Relaxed structures from a DFT study of an N vacancy near the interface of Al2O3 on GaN(0001)

They can include metastable forms and reference structures, such as a clean host or a free molecule. Learned potentials proposed many of the starting structures, and made any amorphous part.

A periodic cell (Al52Ga75H4N74O79, charge -2, net moment 1 μB), relaxed in HSE06:
284
Lattice="11.4785 0 0 -0.4415 11.47 0 -0.3313 -0.3754 23.6772" pbc="T T T"
N 7.866 5.5 -0.001
N 0.78 10.088 0.045
N 8.704 2.496 0.139
N 2.503 3.999 0.062
N 10.954 4.791 0.148
N 6.548 0.169 0.223
N 0.306 1.697 0.212
N 4.757 6.259 0.171
N 6.961 8.544 0.174
N 3.905 9.365 0.201
N 1.69 7.062 0.273
N 10.044 7.842 0.302
N 9.138 10.908 0.308
Ga 5.142 1.471 0.606
Ga 2.137 2.193 0.702
Ga 4.311 4.448 0.725
Ga 2.538 10.627 0.749
Ga 10.434 3.023 0.819
Ga 7.186 3.75 0.763
Ga 1.226 5.239 0.824
Ga 9.561 6.001 0.827
Ga 6.581 6.713 0.808
Ga 3.497 7.564 0.838
Ga 5.677 9.832 0.846
Ga 10.953 11.345 0.819
Ga 8.287 0.784 0.9
Ga 0.343 8.355 0.853
Ga 8.683 9.095 0.908
N 5.151 1.365 2.589
N 2.115 2.196 2.671
N 4.344 4.457 2.686
N 2.549 10.608 2.71
N 8.307 0.774 2.817
N 10.51 2.984 2.753
N 1.272 5.258 2.76
N 9.707 6.073 2.76
N 6.615 6.711 2.765
N 3.484 7.548 2.77
N 0.393 8.343 2.783
N 8.743 9.116 2.828
N 5.686 9.839 2.779
N 10.965 11.379 2.758
Ga 5.881 3.169 3.058
Ga 3.443 0.935 3.327
Ga 4.826 6.224 3.347
Ga 6.53 0.212 3.352
Ga 0.348 1.713 3.365
Ga 2.604 3.961 3.356
Ga 10.97 4.755 3.394
Ga 7.992 5.304 3.385
Ga 1.709 7.04 3.396
Ga 10.09 7.832 3.404
Ga 6.989 8.523 3.412
Ga 3.898 9.354 3.369
Ga 0.812 10.121 3.41
Ga 9.172 10.934 3.409
Ga 8.615 2.713 3.475
N 5.687 3.239 5.247
N 6.539 0.185 5.317
N 3.451 0.94 5.298
N 0.378 1.696 5.333
N 2.57 3.983 5.324
N 4.786 6.29 5.314
N 3.886 9.358 5.328
N 10.975 4.755 5.363
N 7.886 5.547 5.385
N 1.691 7.046 5.352
N 10.094 7.82 5.361
N 6.988 8.593 5.362
N 0.808 10.114 5.359
N 9.206 10.883 5.364
N 8.789 2.458 5.452
Ga 5.224 1.486 5.906
Ga 7.427 3.746 5.945
Ga 4.366 4.482 5.893
Ga 3.464 7.562 5.943
Ga 5.656 9.879 5.946
Ga -0.069 -0.076 5.995
Ga 8.308 0.683 5.972
Ga 2.135 2.203 5.966
Ga 10.544 2.967 6.003
Ga 1.258 5.259 5.983
Ga 9.641 6.032 5.981
Ga 6.558 6.796 5.953
Ga 0.374 8.328 5.99
Ga 8.767 9.095 5.975
Ga 2.573 10.639 5.968
N 8.309 0.662 7.939
N 5.194 1.457 7.884
N 2.118 2.202 7.941
N 7.428 3.748 7.926
N 4.331 4.515 7.867
N 9.637 6.028 7.943
N 6.553 6.823 7.915
N 3.446 7.576 7.907
N 8.784 9.092 7.936
N 5.648 9.885 7.906
N 2.553 10.634 7.926
N -0.054 -0.092 7.962
N 10.552 2.958 7.976
N 1.241 5.263 7.97
N 0.37 8.318 7.953
Ga 6.524 0.208 8.542
Ga 8.753 2.458 8.525
Ga 5.651 3.24 8.493
Ga 2.595 3.981 8.536
Ga 7.861 5.533 8.549
Ga 4.785 6.296 8.485
Ga 6.993 8.622 8.51
Ga 3.883 9.367 8.531
Ga 3.448 0.938 8.572
Ga 0.374 1.673 8.635
Ga 10.93 4.753 8.587
Ga 1.698 7.057 8.571
Ga 10.087 7.794 8.587
Ga 0.813 10.089 8.61
Ga 9.211 10.882 8.578
N 5.637 3.26 10.433
N 4.793 6.318 10.421
N 6.499 0.252 10.497
N 3.411 0.931 10.539
N 8.75 2.462 10.477
N 2.61 3.978 10.511
N 7.826 5.539 10.525
N 10.085 7.759 10.549
N 7.002 8.675 10.45
N 3.865 9.381 10.481
N 9.235 10.889 10.531
N 0.36 1.638 10.642
N 10.887 4.749 10.568
N 1.71 7.031 10.567
N 0.82 10.021 10.584
Ga 7.399 3.723 11.044
Ga 1.235 5.218 11.006
Ga 10.481 2.931 11.139
Ga 4.385 4.556 11.075
Ga 6.527 6.877 11.059
Ga 3.503 7.591 11.074
Ga 8.786 9.114 11.087
Ga 5.644 9.93 11.053
Ga 8.293 0.678 11.156
Ga 5.164 1.523 11.156
Ga 2.137 2.218 11.209
Ga 2.553 10.622 11.209
Ga 9.544 6.024 11.271
Ga 0.353 8.24 11.253
Ga -0.495 11.272 11.294
H 8.323 0.636 12.697
O 1.087 5.027 12.839
O 6.592 7.392 12.83
O 4.828 1.904 12.936
O 7.302 3.379 12.874
O 4.731 4.754 12.947
O 3.893 7.518 12.879
O 9.081 8.967 12.921
O 5.344 10.007 12.874
O 1.843 2.465 13.056
O 10.382 3.002 13.085
O 9.033 6.139 13.14
O -0.238 10.701 13.091
O 2.561 10.852 13.107
O 0.228 7.852 13.17
Al 8.149 7.679 13.66
Al 5.586 3.284 13.755
Al 0.494 3.589 13.787
Al 5.306 8.39 13.797
Al 8.703 2.905 13.884
Al 4.03 6.088 13.908
Al 0.826 6.372 13.941
Al 4.177 10.901 13.934
Al 10.571 9.209 14.065
Al 1.122 11.143 14.318
Al 2.8 2.398 14.566
O 8.619 1.327 14.737
O 2.429 6.195 14.744
O -0.303 5.235 14.827
O 6.966 8.625 14.845
Al 9.324 5.739 14.921
O 5.49 0.482 15.037
O 4.114 3.525 15.048
O 4.262 9.424 14.962
O 5.083 6.873 15.05
O 9.625 7.63 15.102
O 0.385 0.793 15.15
O 6.646 2.975 15.229
O 8.952 4.024 15.178
O 0.692 9.628 15.237
O 9.429 10.254 15.206
Al 10.117 0.511 15.349
O 2.996 0.757 15.263
O 1.322 3.152 15.362
Al 6.994 1.173 15.596
O 7.508 5.94 15.675
Al 7.956 9.642 15.934
Al 6.494 7.329 16.122
Al 7.442 4.219 16.301
Al 4.461 0.851 16.542
Al 2.422 6.49 16.491
O 7.233 11.09 16.545
Al 0.589 1.966 16.633
Al -0.169 5.071 16.633
Al 4.065 9.155 16.648
O 10.287 1.461 16.807
Al 4.323 3.922 16.781
O 2.582 8.215 16.808
O 9.719 5.831 16.943
O 0.742 6.512 16.863
Al 0.956 9.068 16.884
Al 9.598 7.612 17.024
O 7.952 8.279 17.073
O 6.136 1.434 17.214
O 5.317 8.053 17.345
O 3.793 2.352 17.398
O 5.907 4.498 17.398
O 3.221 5.22 17.399
O 10.743 8.902 17.429
O -0.038 3.554 17.495
O 3.973 10.736 17.452
O 8.499 3.822 17.767
Al 9.55 2.459 18.023
Al 7.136 0.355 18.076
O 1.417 1.353 18.091
O 1.52 9.823 18.459
O 8.492 1.173 18.739
Al 9.056 5.362 18.688
O 9.681 7.23 18.981
Al 3.328 2.334 19.143
Al 5.052 7.686 19.066
Al 10.243 9.303 19.118
Al 1.5 -0.039 19.174
Al 5.899 4.669 19.236
O 2.112 3.706 19.309
O 5.887 10.794 19.253
O -0.668 11.014 19.3
Al 0.294 3.483 19.377
O 10.71 4.986 19.397
Al 2.904 5.336 19.372
O 4.627 6.019 19.398
O 3.715 8.804 19.407
O 8.65 10.113 19.359
Al 4.068 10.632 19.354
O 3.356 0.544 19.544
O 10.543 2.208 19.498
O 1.65 6.654 19.451
Al 9.843 0.51 19.695
O 4.832 3.286 19.717
O 7.55 5.231 19.693
Al 1.913 8.451 19.664
Al -0.222 6.672 19.819
O 6.466 8.11 19.947
Al 7.089 9.695 19.894
O 0.083 8.499 20.087
O 1.538 -0.318 21.106
O 6.781 2.126 21.277
O 3.208 2.239 21.338
O 0.51 3.669 21.288
O 3.049 5.128 21.292
O 3.938 10.612 21.311
O 9.309 0.638 21.425
Al 5.295 2.968 21.533
O 5.824 4.821 21.482
O 2.018 8.642 21.478
O 8.976 3.877 21.579
O 10.754 6.321 21.551
Al 3.095 0.434 21.656
Al 7.619 5.154 21.677
O 8.017 6.953 21.711
O 4.81 7.647 21.747
O 7.224 9.765 21.655
O 10.006 9.276 21.751
Al 0.448 9.586 21.782
Al 8.348 2.168 21.943
Al 2.201 3.644 21.859
Al 6.616 8.071 21.923
Al 10.599 4.532 21.963
Al 4.476 5.894 21.997
Al 3.642 9.003 22.029
Al 9.616 7.538 22.163
Al 8.745 10.493 22.173
H 6.303 -0.263 22.886
H -0.062 1.301 22.872
H 1.359 6.715 22.932
N 5.126 2.832 23.44
N 3.05 0.504 23.61

A periodic cell (Al104Ga150H8N149O158, charge +3), relaxed in HSE06:
569
Lattice="11.037 11.47 0 -11.92 11.47 0 -0.3313 -0.3754 23.6772" pbc="T T T"
N -3.629 5.498 0.04
N 0.784 10.088 0.038
N 0.339 21.559 0.038
N 2.518 4.012 0.066
N -0.538 4.784 0.12
N -4.53 8.56 0.148
N -3.185 13.936 0.069
N 8.288 13.925 0.116
N 2.069 15.475 0.07
N -0.997 16.267 0.124
N 0.324 1.691 0.195
N 4.746 6.269 0.221
N 6.963 8.52 0.189
N -7.586 9.369 0.176
N 3.902 9.363 0.191
N 6.094 11.639 0.231
N -5.394 11.65 0.236
N -0.121 13.167 0.198
N 4.295 17.738 0.156
N 1.673 7.069 0.256
N -1.448 7.835 0.292
N -2.334 10.898 0.272
N 9.148 10.883 0.291
Ga -4.614 15.189 0.29
N 1.227 18.535 0.253
N -1.899 19.278 0.32
Ga -6.79 12.937 0.642
Ga -8.947 10.623 0.726
Ga 2.538 10.63 0.737
Ga 4.711 12.956 0.667
Ga -9.782 13.673 0.689
Ga 1.72 13.667 0.69
Ga 6.9 15.21 0.67
Ga 3.863 15.943 0.738
Ga -1.019 3.014 0.77
Ga 4.277 4.481 0.75
Ga 1.204 5.252 0.783
Ga -1.917 6.004 0.796
Ga -4.936 6.749 0.76
Ga 3.455 7.59 0.833
Ga 0.324 8.361 0.832
Ga -5.825 9.82 0.821
Ga 5.659 9.837 0.831
Ga -0.517 11.336 0.785
Ga -3.629 12.197 0.816
Ga -1.447 14.491 0.751
Ga 0.785 16.714 0.795
Ga 3.034 19.043 0.809
Ga -0.104 19.833 0.836
Ga -0.964 22.813 0.801
Ga 6.487 6.787 0.916
Ga -2.809 9.08 0.87
Ga 8.68 9.089 0.911
Ga 7.851 12.204 0.853
N -4.121 16.833 0.947
Ga -2.294 17.475 0.919
N 2.113 2.22 2.67
N -0.982 2.985 2.72
N 4.29 4.528 2.722
N 1.206 5.288 2.732
N -1.879 6.025 2.747
N -4.955 6.799 2.723
N -8.934 10.627 2.695
N 2.529 10.637 2.706
N -0.536 11.391 2.736
N 10.956 11.389 2.742
N -6.733 12.919 2.653
N 4.738 12.934 2.658
N 1.684 13.687 2.665
N -1.405 14.475 2.716
N 6.948 15.211 2.67
N 3.865 15.974 2.703
N 0.796 16.741 2.74
N 2.998 19.044 2.748
N 3.411 7.583 2.769
N 0.335 8.346 2.768
N -2.77 9.091 2.796
N 8.723 9.112 2.833
N -5.832 9.874 2.76
N 5.627 9.903 2.766
N -3.644 12.184 2.758
N 7.843 12.177 2.779
N -0.062 19.833 2.768
N 6.45 6.918 2.851
N -2.19 17.564 2.852
Ga -8.542 12.381 3.348
Ga 3.002 12.414 3.344
Ga 5.196 14.703 3.331
Ga -4.001 17.297 3.308
Ga 0.337 1.712 3.362
Ga 2.47 4.003 3.372
Ga -0.56 4.762 3.387
Ga -3.649 5.508 3.358
Ga 4.714 6.323 3.426
Ga 1.647 7.066 3.403
Ga -1.431 7.801 3.391
Ga -4.534 8.567 3.406
Ga -7.61 9.358 3.373
Ga 3.855 9.382 3.383
Ga 0.795 10.117 3.405
Ga -2.28 10.834 3.402
Ga 9.179 10.917 3.409
Ga -5.418 11.649 3.389
Ga 6.058 11.696 3.375
Ga -0.02 13.155 3.364
Ga 8.276 13.972 3.371
Ga 2.124 15.461 3.364
Ga -0.928 16.244 3.448
Ga 4.321 17.751 3.356
Ga 1.243 18.527 3.396
Ga -1.806 19.367 3.447
Ga 0.359 21.606 3.407
Ga 6.938 8.689 3.467
Ga -2.885 13.694 3.537
Ga -6.665 14.594 3.473
N -4.074 16.986 5.228
N 0.348 1.706 5.314
N -2.741 2.483 5.322
N 2.536 3.994 5.319
N -0.54 4.76 5.336
N -3.634 5.526 5.308
N 1.655 7.053 5.346
N -1.423 7.816 5.338
N -4.516 8.595 5.345
N -7.613 9.366 5.32
N 3.862 9.37 5.33
N 0.778 10.115 5.346
N -2.3 10.891 5.341
N -5.401 11.658 5.322
N 6.074 11.667 5.321
N -8.493 12.419 5.298
N 2.98 12.414 5.3
N -0.096 13.169 5.314
N -6.286 14.7 5.303
N 5.199 14.704 5.29
N 2.099 15.46 5.319
N 4.316 17.768 5.307
N 1.222 18.522 5.341
N 0.345 21.59 5.345
N 4.739 6.302 5.351
N 6.969 8.619 5.387
N 9.186 10.899 5.35
N -3.166 13.934 5.361
N -0.964 16.219 5.375
N -1.853 19.306 5.376
Ga 6.52 6.819 5.948
Ga -4.508 15.233 5.935
Ga 3.878 15.977 5.932
Ga -0.088 -0.07 5.999
Ga 2.094 2.209 5.984
Ga -0.977 2.975 5.981
Ga -4.076 3.747 5.954
Ga 4.282 4.534 5.973
Ga 1.208 5.277 6
Ga -1.876 6.03 5.971
Ga -4.951 6.797 5.956
Ga -8.043 7.571 5.956
Ga 3.409 7.595 5.978
Ga 0.334 8.331 5.998
Ga -2.739 9.087 5.985
Ga 8.749 9.123 6.008
Ga -5.849 9.86 5.972
Ga 5.622 9.898 5.985
Ga -8.936 10.629 5.984
Ga 2.538 10.643 5.985
Ga -0.528 11.388 6.008
Ga -3.645 12.116 6.015
Ga 7.845 12.17 5.969
Ga -6.739 12.889 5.988
Ga 4.743 12.933 5.957
Ga 1.674 13.679 5.985
Ga -1.364 14.448 6.038
Ga 0.807 16.744 6.011
Ga -2.296 17.51 5.965
Ga -0.083 19.807 6.01
N -0.074 -0.088 7.945
N 2.097 2.208 7.933
N -0.962 2.963 7.934
N -4.068 3.747 7.899
N 4.312 4.517 7.886
N -1.873 6.028 7.916
N -4.939 6.82 7.896
N 6.544 6.817 7.881
N -8.049 7.578 7.899
N 3.421 7.586 7.914
N 0.343 8.32 7.946
N -2.717 9.099 7.927
N 8.766 9.104 7.941
N -5.847 9.889 7.911
N 5.626 9.892 7.918
N -8.944 10.633 7.922
N 2.526 10.639 7.928
N -3.633 12.14 7.937
N 7.853 12.151 7.914
N -6.743 12.924 7.906
N 4.73 12.928 7.898
N 1.652 13.674 7.937
N -4.508 15.218 7.868
N 3.87 15.986 7.871
N -2.319 17.496 7.904
N -0.089 19.789 7.949
N 1.215 5.268 7.96
N -0.521 11.381 7.955
N -1.396 14.424 7.963
N 0.78 16.737 7.968
Ga -2.744 2.465 8.544
Ga -6.709 6.301 8.495
Ga 4.769 6.318 8.495
Ga -4.502 8.617 8.525
Ga 6.977 8.628 8.52
Ga -7.616 9.363 8.547
Ga -3.184 13.93 8.542
Ga -6.285 14.71 8.511
Ga 5.194 14.711 8.511
Ga 0.338 1.678 8.624
Ga 2.561 3.986 8.552
Ga -0.579 4.755 8.585
Ga -3.637 5.531 8.563
Ga 1.671 7.064 8.589
Ga -1.416 7.791 8.592
Ga 3.858 9.38 8.554
Ga -10.691 10.093 8.619
Ga 0.79 10.087 8.628
Ga -2.28 10.877 8.602
Ga 9.194 10.897 8.588
Ga -5.416 11.669 8.587
Ga 6.074 11.686 8.558
Ga -8.506 12.403 8.586
Ga 2.981 12.409 8.596
Ga 2.134 15.449 8.553
Ga -1.012 16.233 8.587
Ga -4.079 17.009 8.558
Ga 1.242 18.535 8.585
Ga -1.853 19.269 8.587
Ga -0.081 13.135 8.655
N -6.695 6.316 10.415
N 4.785 6.333 10.409
N 6.991 8.673 10.445
N -6.29 14.727 10.427
N 5.192 14.726 10.434
N -2.736 2.467 10.476
N 2.603 3.984 10.502
N -3.662 5.534 10.521
N -1.41 7.757 10.54
N -4.491 8.67 10.452
N -7.626 9.372 10.481
N 3.853 9.391 10.485
N -2.262 10.89 10.542
N 9.221 10.897 10.527
N -5.444 11.725 10.53
N 6.059 11.726 10.494
N -8.525 12.394 10.528
N 2.957 12.403 10.548
N -3.18 13.934 10.464
N 2.16 15.444 10.506
N -1.044 16.222 10.549
N -4.108 17.01 10.509
N -1.849 19.229 10.533
N 0.336 1.643 10.606
N -0.601 4.75 10.554
N 1.701 7.032 10.566
N -10.679 10.025 10.576
N 0.803 10.022 10.588
N -0.09 13.105 10.642
N 1.26 18.505 10.557
Ga 1.222 5.22 11.011
Ga -4.527 15.197 11.037
Ga 0.788 16.692 10.994
Ga -1.005 2.937 11.147
Ga -4.088 3.722 11.063
Ga 4.379 4.569 11.064
Ga -4.964 6.867 11.07
Ga 6.513 6.883 11.075
Ga -7.985 7.582 11.091
Ga 3.493 7.603 11.083
Ga -2.707 9.107 11.103
Ga 8.777 9.121 11.087
Ga -5.85 9.916 11.074
Ga 5.637 9.936 11.057
Ga -1.443 14.404 11.134
Ga 3.937 16.024 11.076
Ga 2.112 2.213 11.166
Ga -8.942 10.609 11.203
Ga 2.538 10.622 11.226
Ga -3.64 12.154 11.172
Ga 7.845 12.155 11.175
Ga -6.796 13.002 11.176
Ga 4.72 12.986 11.16
Ga 1.688 13.689 11.229
Ga -0.1 19.712 11.247
Ga -1.943 6.023 11.277
Ga 0.337 8.237 11.259
Ga -11.987 11.283 11.295
Ga -0.507 11.267 11.32
Ga -2.385 17.5 11.262
H 7.895 12.126 12.715
H -3.589 12.15 12.712
O 1.098 5.012 12.839
O -4.888 7.368 12.835
O 6.596 7.415 12.833
O -4.61 14.822 12.845
O 0.677 16.509 12.82
O -7.592 7.476 12.889
O 3.909 7.546 12.878
O -2.402 8.948 12.926
O -6.155 9.963 12.884
O 5.351 10.04 12.869
O 4.411 13.325 12.948
O -7.22 13.474 12.939
O 6.875 14.832 12.884
O 4.309 16.202 12.927
O -7.114 16.286 12.898
O -2.827 20.457 12.916
O 1.821 2.413 12.994
O -1.073 3.003 13.086
O -2.434 6.127 13.137
O -0.241 10.689 13.111
O -8.917 10.822 13.079
O 2.559 10.844 13.11
O 1.4 13.95 13.073
O -1.525 14.473 13.059
O -2.886 17.625 13.112
O -0.68 22.208 13.094
O 0.224 7.833 13.156
O -0.199 19.339 13.152
Al -3.334 7.659 13.668
Al -6.311 14.798 13.718
Al -3.761 19.167 13.651
Al 0.543 3.556 13.777
Al -6.18 8.348 13.807
Al 5.312 8.434 13.799
Al 5.154 14.734 13.751
Al 0.056 15.08 13.774
Al -2.747 2.904 13.89
Al 4.07 6.109 13.891
Al 0.853 6.369 13.934
Al -7.328 10.839 13.949
Al 4.187 10.959 13.924
Al -3.198 14.346 13.856
Al 3.589 17.509 13.921
Al 0.417 17.861 13.915
Al -0.904 9.179 14.077
Al -1.335 20.699 14.059
Al 1.139 11.087 14.339
Al -10.34 11.156 14.3
Al -8.994 13.827 14.395
Al 2.344 13.869 14.592
O 2.464 6.197 14.725
O 6.993 8.643 14.844
O -3.242 12.789 14.75
O 8.218 12.812 14.776
O -0.723 16.702 14.774
O 1.989 17.66 14.766
O -0.263 5.257 14.861
Al -2.121 5.733 14.912
O -4.522 8.605 14.852
O -7.786 15.058 14.94
Al -2.565 17.212 14.876
O -7.237 9.381 14.981
O 4.286 9.47 14.962
O -6.375 11.919 14.965
O 5.095 11.959 15.049
O 3.655 15.032 15.017
O -6.389 6.83 15.059
O 5.091 6.897 15.066
O -1.855 7.617 15.107
O -2.944 15.494 15.123
O -2.251 19.105 15.078
O 0.444 0.788 15.212
O -2.511 4.03 15.181
O 0.7 9.558 15.243
O -2.043 10.222 15.211
O 9.472 10.277 15.23
O -8.845 12.194 15.177
O -0.013 12.222 15.195
O -5.244 14.417 15.169
O 6.2 14.454 15.244
O 0.286 21.111 15.221
O 1.437 3.122 15.298
O 2.593 12.217 15.253
Al -1.768 11.938 15.37
Al 9.728 12.01 15.388
O 0.845 14.627 15.392
Al -4.888 12.623 15.556
Al 6.588 12.656 15.613
O -4.377 17.422 15.642
O -3.931 5.953 15.696
Al -3.53 9.632 15.925
Al 7.991 9.654 15.931
Al -4.988 7.313 16.13
Al 6.53 7.343 16.106
Al -4.453 15.68 16.205
Al -4.017 4.232 16.29
Al 2.492 6.531 16.456
O -4.228 11.089 16.538
Al -7.41 12.295 16.456
Al 4.063 12.314 16.522
Al 1.978 17.932 16.518
Al 0.67 2.058 16.61
Al 4.123 9.192 16.647
O 7.264 11.089 16.564
Al -7.648 15.417 16.647
Al -0.565 16.448 16.559
Al -0.099 5.188 16.655
Al -7.425 9.133 16.667
Al 0.163 13.39 16.657
Al 3.914 15.411 16.742
O -1.117 1.571 16.814
O 0.781 6.699 16.799
O 2.681 8.223 16.839
O -8.921 8.198 16.859
Al 0.957 8.905 16.875
O -1.597 12.836 16.87
O -2.152 17.269 16.878
O 0.321 17.856 16.927
Al 0.552 20.608 16.874
O -1.71 5.853 17.001
Al -1.905 7.625 17.012
Al -2.269 19.065 16.973
O -3.542 8.289 17.094
O -3.908 19.749 17.062
O -5.781 12.898 17.166
O 5.721 12.909 17.237
O -8.112 13.826 17.245
O -6.047 15.973 17.219
O 3.368 13.827 17.309
O 3.189 5.202 17.388
O -6.175 8.032 17.356
O 5.382 8.088 17.357
O -0.749 8.887 17.448
O -7.515 10.745 17.442
O 5.481 15.986 17.386
O 2.801 16.667 17.433
O -1.122 20.349 17.417
O 0.173 3.68 17.498
O 4.008 10.758 17.49
O -0.526 14.973 17.523
O -3.421 15.266 17.703
O -2.967 3.841 17.777
Al -1.982 2.445 18.035
Al -4.786 11.832 18.049
Al -2.356 13.914 18.005
Al 6.693 11.798 18.084
O 1.056 12.848 18.147
O -10.39 12.917 18.149
O 1.539 9.78 18.463
O -9.931 9.873 18.473
Al -2.809 16.817 18.546
Al -2.423 5.372 18.714
O 8.055 12.616 18.753
O -3.454 12.659 18.757
Al -8.729 13.753 18.884
O -2.226 18.631 18.937
Al 2.829 13.773 18.988
Al -6.087 16.107 18.975
O -1.806 7.229 19.054
Al -6.427 7.672 19.073
Al 5.09 7.688 19.055
Al -1.22 9.281 19.127
Al -1.628 20.804 19.07
O -5.588 10.803 19.237
Al 1.089 11.391 19.187
Al -10.392 11.458 19.209
Al 5.435 16.106 19.209
Al -7.404 10.649 19.337
O 5.927 10.749 19.276
O -0.637 10.998 19.317
O -1.077 22.522 19.262
Al 0.312 3.499 19.361
O 2.156 3.684 19.403
Al 2.937 5.325 19.368
O 4.665 6.005 19.359
O -7.753 8.814 19.425
O -2.808 10.124 19.38
O 8.704 10.093 19.403
Al 4.101 10.638 19.376
Al -0.164 14.914 19.395
O 1.657 15.136 19.369
Al 2.469 16.779 19.373
O 4.189 17.481 19.448
O -0.926 2.227 19.469
O -0.784 4.968 19.471
O 1.659 6.623 19.458
O 3.76 8.796 19.466
O -1.405 13.658 19.526
O -1.256 16.399 19.467
O -4.442 16.707 19.471
O 1.211 18.11 19.468
Al -2.074 11.943 19.648
O 2.945 12.046 19.608
O -8.538 12.076 19.596
O -7.087 14.782 19.634
Al 1.478 19.913 19.64
O -3.955 5.2 19.717
Al 1.942 8.43 19.66
Al 9.425 11.986 19.693
O 4.339 14.746 19.685
Al -0.657 18.125 19.782
Al -0.22 6.67 19.852
O -5.005 8.106 19.944
Al 7.133 9.642 19.888
Al -4.387 9.694 19.863
O 6.515 8.044 19.977
O 0.107 8.49 20.108
O -0.361 19.976 20.06
O -10.362 11.192 21.131
O 1.137 11.156 21.133
Al -4.314 16.626 21.215
O 0.536 3.633 21.308
O 3.122 5.121 21.311
O -7.518 10.625 21.319
O 3.978 10.615 21.339
O 6.276 13.555 21.35
O 0.054 15.089 21.33
O 2.581 16.6 21.303
O -2.614 12.092 21.397
O 8.877 12.092 21.419
O -5.192 13.627 21.383
Al -6.719 14.439 21.437
O 2.035 8.622 21.484
O -9.466 8.654 21.461
O 2.936 13.744 21.544
O -8.495 13.758 21.543
O 5.351 16.237 21.536
O -1.159 17.797 21.542
O -2.529 3.848 21.589
Al -3.891 5.126 21.649
O -0.709 6.311 21.583
O -4.263 9.767 21.637
Al 4.782 14.409 21.551
O -3.037 15.4 21.59
O -3.481 6.92 21.734
O -6.668 7.644 21.744
O 7.261 9.697 21.663
Al -8.767 11.926 21.654
Al 2.71 11.913 21.662
O -6.011 16.27 21.653
Al 2.241 3.647 21.832
O 4.833 7.625 21.776
O -1.466 9.253 21.75
Al 0.47 9.573 21.759
Al -3.551 13.588 21.827
Al 1.772 15.106 21.849
O -3.929 18.263 21.809
O -1.9 20.696 21.781
Al 0.017 21.054 21.763
Al -0.884 4.511 21.909
Al 6.621 8.03 21.928
Al -4.867 8.07 21.881
Al 7.887 13.602 21.909
Al -1.334 16.021 21.904
Al 4.515 5.894 22.042
Al -7.834 9.002 21.991
Al 3.658 8.995 22.005
Al 4.021 17.362 21.963
Al -1.872 7.519 22.142
Al -2.725 10.463 22.121
Al 8.768 10.462 22.146
Al -2.307 18.969 22.173
H -0.033 1.296 22.853
H 1.341 6.737 22.915
H -5.692 11.223 22.894
H 5.793 11.239 22.889
H -0.465 12.77 22.855
H 0.898 18.188 22.912
N -8.848 11.986 23.644
N 2.641 11.98 23.649
N 4.805 14.334 23.648
N -6.718 14.329 23.652
